Relaxed point defects in Hf2TiO6 (P42/mnm)

Each is one defect in a periodic cell, named by the atoms that it adds and removes. Nearby atoms may have rearranged, and its site needn't be the most stable one. Unless it was free, the lattice is the bulk crystal's, which may come from another functional.

O in place of one Ti atom (Hf16O49Ti7, charge -4), loosely relaxed in r2SCAN:
72
Lattice="-9.5122 0 0 0 -9.5122 0 -4.7561 -4.7561 9.3998" pbc="T T T"
Ti -4.742 -9.483 0.007
O -3.407 -8.074 0.004
O -1.421 -6.163 0.034
Ti -4.799 -4.801 0.02
Ti -9.491 -4.744 0.01
O -3.391 -3.413 0.03
O -6.139 -1.432 0.027
O -7.969 -8.066 0.1
O -5.626 -8.608 1.545
O -8.578 -5.662 1.503
O -3.899 -5.7 1.538
O -5.688 -3.908 1.517
O -0.889 -3.878 1.527
O -3.838 -0.916 1.509
Hf -2.368 -7.158 1.591
Hf -7.107 -7.146 1.556
Hf -7.153 -2.365 1.58
Hf -2.346 -2.377 1.553
O -1.047 -8.541 1.72
O -8.536 -1.051 1.723
Hf -9.515 -9.518 3.012
Hf -4.727 -9.548 3.142
Hf -9.481 -4.784 3.141
O -10.997 -10.998 3.207
O -6.17 -11.018 3.217
O -8.035 -8.044 3.212
O -3.331 -8.034 3.246
O -11.009 -6.181 3.23
Hf -4.748 -4.755 3.183
O -7.994 -3.366 3.221
O -3.291 -3.314 3.22
O -6.228 -6.217 3.264
Ti -11.855 -11.898 4.723
Ti -7.142 -11.885 4.702
O -8.578 -10.545 4.709
O -3.796 -10.496 4.738
O -10.511 -8.559 4.737
O -5.705 -8.561 4.686
Ti -11.88 -7.163 4.711
Ti -7.14 -7.161 4.709
O -3.814 -5.751 4.725
O -8.548 -5.74 4.723
O -10.398 -3.78 4.686
O -5.726 -3.779 4.726
O -6.32 -10.856 6.15
O -3.157 -3.404 6.09
O -11.001 -11.012 6.228
O -8.064 -8.099 6.171
O -3.278 -8.074 6.211
O -10.909 -6.258 6.183
O -6.237 -6.298 6.214
O -8.02 -3.31 6.223
Hf -9.527 -9.568 6.26
Hf -4.763 -9.491 6.272
Hf -9.511 -4.749 6.278
Hf -4.78 -4.806 6.37
O -5.106 -12.623 7.543
O -13.192 -5.694 7.681
Hf -7.077 -11.884 7.826
Hf -11.878 -7.094 7.831
O -10.436 -13.386 7.901
Hf -12.057 -12.036 7.87
O -8.581 -10.459 7.891
O -13.347 -10.404 7.887
O -10.401 -8.63 7.896
O -5.683 -8.649 7.909
Hf -7.166 -7.171 7.878
O -8.618 -5.677 7.902
O -6.012 -4.19 8.05
O -10.927 -10.945 9.348
O -12.859 -8.12 9.386
O -6.28 -6.36 9.389

O in place of one Ti atom (Hf16O49Ti7, charge -6), loosely relaxed in r2SCAN:
72
Lattice="-9.5122 0 0 0 -9.5122 0 -4.7561 -4.7561 9.3998" pbc="T T T"
O -3.325 -8.141 0.002
O -8.115 -3.326 0.04
O -6.198 -1.406 0.027
O -7.931 -8.091 0.144
O -1.435 -1.584 0.158
Hf -7.066 -7.12 1.54
O -3.849 -5.661 1.546
O -8.563 -5.65 1.487
O -5.652 -3.857 1.543
Hf -2.426 -2.475 1.531
O -3.883 -0.967 1.492
O -5.592 -8.593 1.581
Hf -2.372 -7.152 1.56
O -0.934 -3.936 1.577
Hf -7.142 -2.372 1.599
O -1.006 -8.498 1.668
O -8.489 -1.025 1.815
Hf -9.557 -9.484 3.01
O -6.142 -11.052 3.243
O -11.045 -10.965 3.202
Hf -4.681 -9.609 3.15
O -3.301 -8.068 3.227
O -8.069 -7.997 3.204
O -10.97 -6.218 3.232
Hf -9.424 -4.843 3.15
Hf -4.805 -4.723 3.179
O -7.98 -3.383 3.236
O -6.24 -6.193 3.259
O -3.33 -3.288 3.268
O -5.759 -8.66 4.614
O -10.369 -3.757 4.608
Ti -11.839 -11.864 4.731
Ti -7.175 -11.866 4.737
O -8.55 -10.491 4.702
Ti -7.17 -7.193 4.738
Ti -2.406 -7.114 4.713
O -3.768 -5.757 4.673
O -3.808 -10.497 4.82
O -10.47 -8.562 4.775
O -8.543 -5.717 4.817
O -5.739 -3.784 4.767
O -6.006 -6.501 6.044
O -12.515 -3.531 6.049
O -11.001 -11.012 6.25
O -6.316 -10.904 6.205
O -3.302 -8.072 6.185
O -10.968 -6.221 6.192
O -8.125 -3.217 6.206
Hf -9.479 -9.551 6.289
Hf -4.87 -9.413 6.292
O -8.021 -8.034 6.251
Hf -9.63 -4.652 6.289
Hf -4.769 -4.749 6.426
O -4.81 -12.521 7.534
O -6.497 -4.704 7.553
O -13.273 -5.781 7.718
Hf -6.801 -12.233 7.815
Hf -11.917 -7.133 7.846
Hf -12.266 -12.015 7.852
O -8.565 -10.473 7.935
O -13.318 -10.234 7.911
O -10.411 -8.63 7.882
O -5.696 -8.539 7.949
Hf -7.014 -6.764 7.861
O -8.793 -5.704 7.907
O -10.484 -13.331 7.952
Ti -9.459 -9.589 9.332
Ti -9.567 -14.243 9.395
O -6.136 -10.953 9.396
O -10.934 -10.894 9.373
Ti -4.798 -9.471 9.399
O -8.133 -8.092 9.351

O in place of one Ti atom (Hf16O49Ti7, charge -1, atomic moments summing to 0.9 μB), loosely relaxed in r2SCAN:
72
Lattice="-9.5122 0 0 0 -9.5122 0 -4.7561 -4.7561 9.3998" pbc="T T T"
O -3.355 -8.08 0.003
Ti -4.843 -4.743 0.018
O -3.277 -3.279 0.004
O -6.139 -1.406 0.005
O -5.667 -8.607 1.492
Hf -7.199 -7.179 1.522
O -8.607 -5.634 1.503
O -3.842 -5.62 1.482
O -5.655 -3.837 1.489
O -0.893 -3.783 1.481
O -3.81 -0.885 1.5
Hf -2.373 -7.114 1.58
Hf -2.429 -2.405 1.642
Hf -7.168 -2.327 1.579
O -8.577 -1.019 1.634
O -1.035 -8.537 1.755
Hf -9.458 -9.558 3.037
Hf -4.759 -9.486 3.125
Hf -4.764 -4.765 3.119
Hf -9.521 -4.725 3.122
O -10.98 -11.007 3.227
O -6.181 -10.997 3.216
O -8.025 -8.05 3.192
O -3.343 -7.994 3.214
O -10.992 -6.17 3.206
O -6.211 -6.227 3.184
O -8.005 -3.321 3.228
O -3.295 -3.287 3.178
Ti -7.105 -7.092 4.626
Ti -11.871 -11.847 4.733
O -8.51 -10.507 4.743
O -3.781 -10.468 4.682
O -10.485 -8.558 4.689
O -5.727 -8.562 4.713
Ti -11.822 -7.199 4.685
O -8.535 -5.712 4.668
O -3.782 -5.724 4.664
O -10.481 -3.784 4.716
O -5.713 -3.808 4.69
Ti -7.088 -2.415 4.702
O -8.083 -8.055 6.139
O -10.99 -10.978 6.183
Hf -9.538 -9.532 6.218
O -3.242 -8.092 6.178
O -10.913 -6.26 6.163
O -6.239 -6.254 6.172
Hf -4.661 -4.869 6.237
O -8.011 -3.312 6.224
O -3.343 -3.259 6.201
O -6.149 -11.049 6.26
Hf -4.739 -9.512 6.266
Hf -9.496 -4.763 6.257
Hf -7.24 -7.23 7.71
O -13.238 -5.735 7.665
Hf -11.939 -11.944 7.848
Hf -7.224 -11.807 7.849
Hf -11.884 -7.108 7.809
O -10.402 -13.352 7.879
O -13.335 -10.38 7.899
O -8.588 -10.389 7.871
O -10.367 -8.589 7.887
O -5.676 -8.576 7.886
O -8.611 -5.686 7.885
O -5.896 -4.135 7.963
O -5.512 -4.809 9.134
O -6.212 -5.989 9.259
O -12.801 -12.736 9.381
O -10.894 -10.894 9.387
O -6.149 -10.946 9.378
Ti -14.222 -9.489 9.389
O -12.837 -8.112 9.383
Ti -9.527 -4.761 9.391

O in place of one Ti atom (Hf16O49Ti7, charge -3, atomic moments summing to 0.9 μB), loosely relaxed in r2SCAN:
72
Lattice="-9.5122 0 0 0 -9.5122 0 -4.7561 -4.7561 9.3998" pbc="T T T"
O -3.4 -8.06 0.027
O -7.968 -8.012 0.001
O -6.131 -6.161 0.003
O -1.454 -6.137 0.028
Ti -9.496 -4.767 0.012
O -8.092 -3.383 0.007
O -3.365 -3.393 0.009
O -6.137 -1.432 0.013
Ti -4.75 -0.019 0.012
Ti -4.8 -4.725 0.058
O -5.655 -8.634 1.528
Hf -7.15 -7.184 1.547
O -8.601 -5.68 1.51
O -3.871 -5.653 1.536
O -5.667 -3.86 1.525
O -0.889 -3.871 1.526
Hf -2.335 -2.368 1.548
O -3.839 -0.918 1.51
Hf -2.369 -7.152 1.61
Hf -7.17 -2.351 1.59
O -1.017 -8.518 1.697
O -8.518 -1.008 1.688
Hf -9.514 -9.522 2.996
Hf -4.746 -9.54 3.142
Hf -9.495 -4.776 3.143
O -10.979 -11.004 3.21
O -6.168 -11.031 3.229
O -8.035 -8.053 3.209
O -3.34 -8.03 3.246
O -11.004 -6.186 3.245
O -6.216 -6.232 3.229
Hf -4.764 -4.758 3.174
O -8.004 -3.353 3.23
O -3.291 -3.306 3.226
O -8.527 -10.514 4.724
O -3.79 -10.498 4.715
O -5.722 -8.595 4.704
O -10.495 -8.545 4.706
Ti -11.849 -7.191 4.712
Ti -7.127 -7.159 4.7
O -8.536 -5.734 4.713
O -3.785 -5.737 4.707
O -10.434 -3.799 4.706
Ti -11.878 -2.398 4.703
Ti -7.137 -2.385 4.712
O -5.721 -3.799 4.751
O -10.972 -10.976 6.184
O -6.248 -10.961 6.225
Hf -9.525 -9.514 6.237
O -8.062 -8.065 6.178
O -3.263 -8.099 6.202
O -10.928 -6.263 6.199
O -6.192 -6.316 6.174
O -8.054 -3.288 6.232
O -3.201 -3.338 6.166
Hf -4.745 -9.529 6.276
Hf -4.671 -4.862 6.31
Hf -9.503 -4.779 6.275
O -13.261 -5.756 7.724
O -5.239 -12.806 7.775
Hf -11.9 -7.127 7.84
O -6.198 -4.286 7.837
O -10.391 -13.375 7.897
Hf -11.888 -11.933 7.86
Hf -7.231 -11.801 7.867
O -13.354 -10.438 7.898
O -8.617 -10.413 7.876
O -10.411 -8.623 7.897
O -5.664 -8.647 7.9
Hf -7.114 -7.158 7.862
O -8.595 -5.679 7.901
O -6.267 -6.317 9.394

O in place of one Ti atom (Hf16O49Ti7, charge -5, atomic moments summing to 0.9 μB), loosely relaxed in r2SCAN:
72
Lattice="-9.5122 0 0 0 -9.5122 0 -4.7561 -4.7561 9.3998" pbc="T T T"
Ti -4.799 -9.485 0.006
O -3.349 -8.117 0.006
O -1.406 -6.172 0.004
Ti -0.04 -4.726 0.007
O -8.109 -3.348 0.02
O -6.176 -1.413 0.016
O -7.928 -8.094 0.151
O -1.431 -1.591 0.157
O -8.57 -5.65 1.493
O -3.854 -5.664 1.536
O -5.648 -3.869 1.527
Hf -2.423 -2.462 1.549
O -3.876 -0.956 1.494
O -5.596 -8.592 1.567
Hf -2.368 -7.155 1.577
Hf -7.067 -7.108 1.552
O -0.932 -3.929 1.567
Hf -7.143 -2.378 1.581
O -1.01 -8.506 1.668
O -8.486 -1.032 1.795
Hf -9.545 -9.492 3
Hf -4.696 -9.586 3.148
Hf -9.447 -4.826 3.149
O -6.144 -11.05 3.233
O -11.032 -10.973 3.207
O -3.306 -8.061 3.23
O -8.062 -8.004 3.207
O -10.975 -6.214 3.232
Hf -4.79 -4.735 3.173
O -7.983 -3.379 3.23
O -6.231 -6.199 3.263
O -3.324 -3.293 3.267
O -5.752 -8.636 4.635
O -10.397 -3.769 4.634
Ti -7.163 -11.871 4.704
Ti -11.841 -11.847 4.731
O -8.536 -10.5 4.703
Ti -7.188 -7.195 4.735
Ti -2.395 -7.126 4.711
O -3.767 -5.756 4.681
O -3.797 -10.484 4.793
O -10.469 -8.564 4.764
O -8.551 -5.725 4.793
O -5.738 -3.785 4.752
O -6.07 -6.428 6.076
O -3.091 -3.457 6.079
O -10.988 -11.017 6.248
O -6.288 -10.918 6.201
O -3.289 -8.079 6.191
O -8.017 -8.047 6.248
O -10.957 -6.231 6.194
O -8.115 -3.236 6.2
Hf -9.483 -9.552 6.277
Hf -4.843 -9.429 6.283
Hf -9.607 -4.678 6.282
Hf -4.763 -4.758 6.382
O -4.905 -12.586 7.623
O -6.447 -4.617 7.625
O -13.274 -5.769 7.696
Hf -6.927 -12.109 7.814
Hf -11.914 -7.125 7.837
O -10.475 -13.352 7.939
Hf -12.191 -12.024 7.886
O -8.552 -10.485 7.922
O -13.35 -10.315 7.897
O -10.401 -8.635 7.883
O -5.68 -8.556 7.937
Hf -7.009 -6.843 7.89
O -8.718 -5.682 7.897
Ti -9.464 -9.576 9.342
O -10.933 -10.91 9.356
O -8.122 -8.1 9.35

Hf in place of one O atom (Hf17O47Ti8, charge +2), loosely relaxed in r2SCAN:
72
Lattice="-9.5122 0 0 0 -9.5122 0 -4.7561 -4.7561 9.3998" pbc="T T T"
O -3.354 -8.183 0.001
Hf -9.406 -7.195 0.001
O -1.635 -6.101 0.001
Ti -4.701 -4.665 -0.001
O -3.292 -3.386 0
O -8.085 -3.342 0
O -6.207 -1.409 0.001
O -1.495 -1.376 0.001
Ti -9.388 -0.349 -0.001
Ti -4.792 -0.105 0.001
O -0.826 -8.434 1.446
O -5.61 -8.594 1.519
O -8.645 -5.835 1.462
O -3.95 -5.711 1.538
O -5.624 -3.819 1.511
O -3.895 -0.966 1.512
Hf -2.593 -7.189 1.618
Hf -6.835 -7.039 1.645
O -0.885 -3.789 1.564
Hf -7.126 -2.442 1.598
Hf -2.363 -2.338 1.596
O -8.583 -0.965 1.569
Hf -9.468 -9.408 3.122
Hf -9.524 -4.82 3.13
O -6.254 -10.995 3.201
O -10.98 -10.892 3.176
Hf -4.775 -9.579 3.161
O -7.94 -8.016 3.16
O -11.055 -6.232 3.16
Hf -4.704 -4.675 3.175
O -8.014 -3.37 3.201
O -3.242 -3.27 3.194
O -3.326 -8.094 3.253
O -6.191 -6.127 3.302
Ti -11.842 -11.874 4.68
Ti -7.15 -11.875 4.689
O -3.822 -10.535 4.706
O -8.533 -10.44 4.663
O -5.709 -8.565 4.731
O -10.426 -8.475 4.676
Ti -7.087 -7.122 4.72
Ti -2.395 -7.121 4.712
O -8.579 -5.779 4.691
O -3.779 -5.686 4.736
O -10.467 -3.814 4.672
O -5.668 -3.718 4.725
O -10.947 -10.882 6.098
O -8.083 -3.336 6.147
O -6.298 -10.989 6.241
Hf -9.459 -9.431 6.226
O -3.257 -8.127 6.199
O -7.999 -8.025 6.206
O -11.009 -6.241 6.2
O -6.227 -6.131 6.226
Hf -9.528 -4.826 6.237
O -3.182 -3.263 6.238
Hf -4.765 -9.579 6.271
Hf -4.712 -4.653 6.277
Hf -7.35 -11.948 7.783
Hf -11.592 -11.803 7.753
O -5.644 -8.547 7.837
Hf -11.88 -7.197 7.802
Hf -7.117 -7.091 7.803
O -13.341 -5.722 7.829
O -10.367 -13.352 7.881
O -13.402 -10.588 7.938
O -8.706 -10.467 7.86
O -10.377 -8.572 7.892
O -8.649 -5.72 7.887
O -5.585 -13.189 7.954
O -10.897 -10.858 9.398
Ti -4.852 -9.321 9.398

Hf in place of one O atom (Hf17O47Ti8, charge +4), loosely relaxed in r2SCAN:
72
Lattice="-9.5122 0 0 0 -9.5122 0 -4.7561 -4.7561 9.3998" pbc="T T T"
O -3.322 -8.151 0.016
O -1.407 -6.223 0.013
O -8.052 -3.398 0.013
O -1.425 -1.353 0.038
O -0.974 -3.82 1.355
O -8.465 -0.908 1.353
O -5.696 -8.602 1.476
Hf -2.431 -7.193 1.537
Hf -7.025 -7.057 1.484
O -3.822 -5.698 1.456
O -5.626 -3.876 1.511
Hf -7.022 -2.422 1.501
Hf -2.477 -2.348 1.498
O -3.889 -0.907 1.501
O -8.725 -5.784 1.794
O -10.149 -8.446 1.879
Hf -9.293 -10.166 3.137
Hf -4.796 -9.509 3.085
Hf -4.697 -4.761 3.077
Hf -9.695 -4.309 3.107
O -8.27 -2.908 3.136
O -6.22 -10.978 3.198
O -3.32 -8.011 3.227
O -6.117 -6.309 3.17
O -11.097 -6.067 3.196
O -3.253 -3.339 3.193
O -10.908 -1.694 3.152
Hf -9.475 -7.209 3.46
O -10.225 -8.693 4.496
O -8.666 -5.657 4.498
O -3.775 -10.48 4.635
O -5.744 -3.82 4.604
Ti -7.017 -11.902 4.747
Ti -2.471 -11.877 4.744
Ti -6.795 -7.151 4.74
O -5.677 -8.602 4.752
Ti -2.706 -7.053 4.781
O -3.883 -5.697 4.793
O -10.535 -3.759 4.844
O -8.394 -10.517 4.886
O -8.046 -7.935 6.139
O -10.947 -6.359 6.096
O -6.128 -11.103 6.225
O -11.002 -10.897 6.156
O -3.319 -8.085 6.205
O -7.967 -3.399 6.181
O -3.341 -3.214 6.21
Hf -4.7 -9.641 6.313
Hf -9.458 -9.442 6.282
O -6.236 -6.105 6.258
Hf -9.487 -4.825 6.251
Hf -4.853 -4.601 6.322
Hf -11.803 -11.857 7.788
Hf -7.194 -11.943 7.829
Hf -11.896 -7.182 7.835
Hf -7.086 -7.099 7.827
O -10.398 -13.366 7.854
O -13.333 -10.445 7.939
O -8.581 -10.428 7.878
O -5.663 -8.654 7.883
O -10.399 -8.594 7.897
O -8.613 -5.686 7.912
O -13.338 -5.616 7.866
O -5.653 -13.321 7.984
O -8.11 -8.096 9.349
O -10.907 -6.188 9.345
Ti -9.545 -4.786 9.346
Ti -14.121 -14.235 9.353
O -12.813 -12.814 9.381
O -10.911 -10.871 9.37
Ti -4.833 -9.575 9.375
Ti -9.443 -9.497 9.356

Hf in place of one O atom (Hf17O47Ti8, charge +3, atomic moments summing to 1 μB), loosely relaxed in r2SCAN:
72
Lattice="-9.5122 0 0 0 -9.5122 0 -4.7561 -4.7561 9.3998" pbc="T T T"
O -3.35 -8.173 0.001
Hf -9.453 -7.215 0.001
O -1.6 -6.096 0
Ti -4.698 -4.669 0
O -3.298 -3.389 0
O -8.085 -3.317 0
O -6.207 -1.396 0.001
O -1.495 -1.407 0.001
Ti -9.397 -0.435 0
Ti -4.8 -0.092 0.001
O -0.802 -8.447 1.42
O -8.668 -5.838 1.424
O -5.614 -8.584 1.519
O -3.947 -5.714 1.534
O -5.617 -3.824 1.507
O -3.899 -0.956 1.508
Hf -2.605 -7.188 1.628
O -0.881 -3.779 1.554
Hf -7.093 -2.435 1.614
Hf -2.393 -2.338 1.61
O -8.584 -0.978 1.572
Hf -6.834 -7.022 1.662
Hf -9.466 -9.419 3.134
Hf -9.522 -4.823 3.134
O -6.248 -10.993 3.208
O -10.987 -10.892 3.174
Hf -4.777 -9.57 3.167
O -7.946 -8.013 3.157
O -11.051 -6.237 3.156
Hf -4.705 -4.679 3.18
O -8.006 -3.373 3.194
O -3.244 -3.276 3.201
O -3.318 -8.1 3.252
O -6.191 -6.122 3.306
Ti -11.848 -11.876 4.681
Ti -7.146 -11.881 4.693
O -3.823 -10.532 4.71
O -8.532 -10.446 4.663
O -5.708 -8.563 4.739
O -10.424 -8.479 4.674
Ti -7.093 -7.123 4.718
Ti -2.391 -7.127 4.707
O -8.58 -5.776 4.688
O -3.779 -5.692 4.736
O -10.465 -3.81 4.665
O -5.666 -3.722 4.727
O -10.946 -10.878 6.094
O -8.074 -3.343 6.147
O -6.294 -10.993 6.245
Hf -9.461 -9.434 6.222
O -3.249 -8.129 6.206
O -8.001 -8.03 6.2
O -11.003 -6.238 6.192
O -6.235 -6.131 6.229
Hf -9.53 -4.816 6.232
O -3.186 -3.261 6.241
Hf -4.764 -9.581 6.267
Hf -4.711 -4.663 6.267
Hf -11.591 -11.785 7.735
Hf -7.363 -11.946 7.773
O -5.64 -8.535 7.846
Hf -11.848 -7.19 7.786
Hf -7.147 -7.091 7.789
O -13.34 -5.734 7.826
O -10.371 -13.341 7.883
O -8.704 -10.47 7.864
O -10.371 -8.576 7.896
O -8.654 -5.71 7.892
O -5.56 -13.201 7.979
O -13.426 -10.592 7.975
O -10.91 -10.858 9.398
Ti -4.831 -9.23 9.398

Hf in place of one O atom (Hf17O47Ti8, charge +5, atomic moments summing to 0.6 μB), loosely relaxed in r2SCAN:
72
Lattice="-9.5122 0 0 0 -9.5122 0 -4.7561 -4.7561 9.3998" pbc="T T T"
O -1.415 -6.226 0.026
O -8.073 -3.401 0.029
O -1.416 -1.365 0.067
Hf -6.948 -6.991 1.413
O -0.986 -3.853 1.382
O -8.438 -0.88 1.376
O -5.701 -8.592 1.485
Hf -2.486 -7.191 1.512
O -3.86 -5.718 1.472
O -5.659 -3.913 1.506
Hf -7.013 -2.411 1.5
Hf -2.495 -2.363 1.512
O -3.889 -0.901 1.496
O -8.695 -5.836 1.84
O -10.128 -8.471 1.851
Hf -9.338 -10.182 3.136
Hf -4.789 -9.512 3.079
Hf -4.731 -4.763 3.088
Hf -9.659 -4.296 3.114
O -8.271 -2.887 3.136
O -6.19 -11.004 3.203
O -3.306 -8.026 3.228
O -6.187 -6.33 3.205
O -11.083 -6.108 3.213
O -3.295 -3.337 3.198
O -10.923 -1.727 3.156
Hf -9.46 -7.186 3.355
O -10.177 -8.669 4.465
O -8.659 -5.699 4.514
O -3.772 -10.479 4.636
O -5.767 -3.845 4.628
Ti -2.477 -11.886 4.73
Ti -7.018 -11.895 4.755
O -5.698 -8.589 4.752
Ti -6.793 -7.118 4.839
Ti -2.696 -7.051 4.786
O -3.897 -5.711 4.784
O -10.542 -3.78 4.825
O -8.37 -10.475 4.858
O -10.991 -10.893 6.131
O -10.968 -6.352 6.118
O -6.126 -11.106 6.224
O -3.321 -8.088 6.207
O -8.018 -7.919 6.152
O -7.988 -3.385 6.174
O -3.336 -3.217 6.197
Hf -4.694 -9.645 6.299
Hf -9.457 -9.436 6.267
O -6.173 -6.147 6.289
Hf -9.503 -4.832 6.252
Hf -4.824 -4.589 6.335
O -10.414 -13.377 7.85
Hf -11.807 -11.86 7.753
Hf -7.195 -11.94 7.826
Hf -11.91 -7.183 7.844
O -13.339 -10.445 7.934
O -8.563 -10.401 7.864
O -5.673 -8.658 7.884
O -10.391 -8.585 7.891
Hf -7.092 -7.073 7.882
O -8.605 -5.68 7.908
O -13.323 -5.598 7.889
O -5.655 -13.326 7.989
O -10.882 -10.868 9.303
Ti -9.436 -9.478 9.331
Ti -4.862 -9.542 9.335
O -10.899 -6.191 9.344
Ti -9.56 -4.786 9.339
Ti -14.104 -14.209 9.374
O -8.1 -12.904 9.398
O -12.794 -12.783 9.395
O -8.111 -8.102 9.357

Ti in place of one O atom (Hf16O47Ti9, charge +2), loosely relaxed in r2SCAN:
72
Lattice="-9.5122 0 0 0 -9.5122 0 -4.7561 -4.7561 9.3998" pbc="T T T"
O -3.35 -8.17 0.001
Ti -9.425 -7.169 0
O -6.143 -6.128 0
O -1.595 -6.111 0
Ti -0.089 -4.639 -0.001
O -8.087 -3.369 0
O -3.294 -3.37 0
O -6.192 -1.423 0.001
O -1.472 -1.357 0.001
Ti -9.406 -0.229 -0.001
Ti -4.784 -0.104 0.001
O -0.782 -8.393 1.419
O -8.68 -5.878 1.439
O -5.647 -8.613 1.507
O -3.912 -5.686 1.528
O -5.63 -3.821 1.508
O -3.883 -0.954 1.51
O -8.574 -0.926 1.537
Hf -2.559 -7.176 1.613
Hf -6.904 -7.063 1.635
O -0.882 -3.805 1.551
Hf -7.138 -2.437 1.587
Hf -2.354 -2.345 1.589
Hf -9.471 -9.416 3.124
Hf -9.527 -4.819 3.131
O -6.257 -10.999 3.202
O -10.975 -10.893 3.171
Hf -4.78 -9.569 3.154
O -3.322 -8.092 3.232
O -7.948 -8.025 3.189
O -11.049 -6.231 3.178
Hf -4.712 -4.687 3.165
O -8.02 -3.369 3.192
O -3.245 -3.268 3.194
O -6.203 -6.14 3.263
Ti -11.849 -11.871 4.675
Ti -7.151 -11.883 4.688
O -3.816 -10.527 4.701
O -8.546 -10.449 4.661
O -5.704 -8.561 4.737
O -10.438 -8.488 4.679
Ti -7.094 -7.118 4.725
Ti -2.397 -7.127 4.713
O -8.573 -5.771 4.697
O -3.792 -5.694 4.736
O -10.461 -3.809 4.666
O -5.678 -3.73 4.723
O -10.959 -10.896 6.136
O -6.293 -10.987 6.223
Hf -9.466 -9.443 6.234
O -3.263 -8.126 6.209
O -8.001 -8.024 6.207
O -11.013 -6.243 6.199
O -6.221 -6.134 6.23
Hf -9.534 -4.815 6.246
O -8.08 -3.335 6.166
O -3.19 -3.272 6.21
Hf -4.768 -9.578 6.271
Hf -4.714 -4.661 6.275
Hf -7.317 -11.935 7.787
Hf -11.659 -11.824 7.765
Hf -11.893 -7.192 7.813
Hf -7.108 -7.099 7.811
O -10.403 -13.369 7.893
O -8.671 -10.445 7.87
O -10.385 -8.575 7.893
O -5.639 -8.561 7.851
O -13.331 -5.682 7.86
O -8.638 -5.709 7.889
O -5.54 -13.149 7.98
O -13.436 -10.631 7.961
Ti -9.464 -9.43 9.399

Ti in place of one O atom (Hf16O47Ti9, charge +4), loosely relaxed in r2SCAN:
72
Lattice="-9.5122 0 0 0 -9.5122 0 -4.7561 -4.7561 9.3998" pbc="T T T"
O -3.3 -8.155 0.048
O -6.194 -6.118 0.027
O -8.06 -3.404 0.04
O -1.413 -1.343 0.073
O -0.96 -3.815 1.374
O -8.481 -0.898 1.388
O -5.722 -8.62 1.48
Hf -2.375 -7.154 1.531
Hf -7.118 -7.089 1.502
O -3.809 -5.688 1.463
O -5.608 -3.854 1.499
Hf -7.009 -2.392 1.518
Hf -2.492 -2.377 1.523
O -3.904 -0.922 1.496
O -8.729 -5.835 1.853
O -10.14 -8.374 1.96
Hf -9.374 -10.016 3.107
Hf -4.775 -9.488 3.085
Hf -4.731 -4.783 3.071
Hf -9.63 -4.383 3.066
O -8.155 -3.053 3.144
O -6.214 -10.963 3.201
O -3.293 -8.002 3.218
O -6.161 -6.322 3.18
O -11.041 -6.075 3.208
O -3.259 -3.352 3.199
O -10.942 -1.62 3.151
Ti -9.498 -7.197 3.474
O -10.182 -8.538 4.544
O -3.782 -10.489 4.635
O -8.68 -5.82 4.558
O -5.729 -3.804 4.605
Ti -7.05 -11.899 4.721
Ti -2.443 -11.901 4.735
O -5.708 -8.585 4.73
O -8.44 -10.51 4.808
Ti -6.892 -7.148 4.753
Ti -2.667 -7.052 4.781
O -3.871 -5.699 4.768
O -10.502 -3.766 4.794
O -10.991 -10.897 6.14
O -6.169 -11.077 6.227
O -3.306 -8.096 6.181
O -7.981 -8.008 6.221
O -10.992 -6.308 6.154
O -6.251 -6.104 6.223
O -7.976 -3.402 6.161
O -3.315 -3.226 6.217
Hf -4.723 -9.643 6.261
Hf -9.42 -9.472 6.292
Hf -9.517 -4.813 6.258
Hf -4.84 -4.601 6.28
Hf -7.192 -11.964 7.828
Hf -11.801 -11.828 7.801
Hf -11.88 -7.221 7.836
Hf -7.1 -7.057 7.841
O -13.363 -5.666 7.845
O -10.382 -13.334 7.859
O -8.609 -10.47 7.89
O -13.336 -10.419 7.91
O -10.404 -8.625 7.887
O -5.632 -8.607 7.876
O -8.607 -5.665 7.907
O -5.655 -13.354 7.962
O -12.833 -12.835 9.348
Ti -4.835 -9.5 9.307
O -8.1 -8.105 9.336
O -10.917 -6.177 9.322
Ti -14.116 -4.793 9.29
O -6.152 -10.964 9.379
Ti -9.444 -9.51 9.377
Ti -9.556 -4.762 9.369

Ti in place of one O atom (Hf16O47Ti9, charge +6), loosely relaxed in r2SCAN:
72
Lattice="-9.5122 0 0 0 -9.5122 0 -4.7561 -4.7561 9.3998" pbc="T T T"
O -3.359 -8.038 0.042
O -6.167 -6.185 0.014
O -3.339 -3.313 0.011
O -8.146 -3.248 0.014
O -6.186 -1.365 0.003
O -1.323 -1.361 0.07
O -0.812 -8.415 1.349
Hf -7.264 -7.208 1.332
O -3.793 -0.913 1.408
Hf -2.356 -6.963 1.509
O -8.53 -5.62 1.487
O -3.898 -5.639 1.528
O -5.727 -3.854 1.519
O -0.888 -3.85 1.496
Hf -7.157 -2.387 1.518
Hf -2.3 -2.398 1.542
O -5.799 -8.627 1.845
O -8.325 -10.091 1.926
Hf -4.334 -9.537 3.078
Hf -9.994 -9.242 3.117
O -2.878 -8.197 3.131
Hf -9.469 -4.731 3.086
Hf -4.59 -4.54 3.061
O -6.065 -11.003 3.22
O -11.034 -10.878 3.169
O -8 -7.747 3.24
O -10.945 -6.154 3.206
O -8.028 -3.21 3.226
O -3.265 -3.178 3.185
Ti -7.163 -9.501 3.374
O -3.882 -5.774 4.533
O -8.463 -10.128 4.552
O -5.844 -8.6 4.553
O -10.47 -3.737 4.647
Ti -11.822 -11.894 4.736
Ti -11.862 -7.023 4.741
O -5.758 -3.939 4.68
O -3.735 -10.447 4.772
O -8.484 -5.616 4.752
Ti -7.053 -2.627 4.775
O -10.442 -8.378 4.868
Ti -7.311 -7.033 4.981
O -10.878 -10.977 6.13
O -6.254 -10.98 6.15
O -3.365 -7.933 6.147
O -6.174 -6.252 6.216
O -11.072 -6.097 6.205
Hf -4.617 -4.847 6.23
O -3.241 -3.296 6.155
O -8.107 -3.213 6.184
Hf -9.499 -9.491 6.311
Hf -4.784 -9.488 6.253
O -8.069 -7.957 6.32
Hf -9.601 -4.665 6.287
Hf -11.849 -11.786 7.746
O -5.701 -13.377 7.789
Hf -7.179 -11.837 7.836
O -13.317 -10.342 7.845
Hf -11.921 -7.129 7.831
O -10.406 -13.291 7.924
O -8.614 -10.378 7.924
O -10.459 -8.604 7.897
O -5.662 -8.563 7.899
Hf -7.068 -7.076 7.943
O -13.373 -5.639 7.918
O -8.593 -5.603 7.889
Ti -4.861 -14.131 9.231
O -12.86 -12.835 9.23
O -6.136 -10.871 9.327
Ti -4.746 -9.482 9.349
Ti -9.479 -4.777 9.325
Ti -9.548 -9.473 9.379
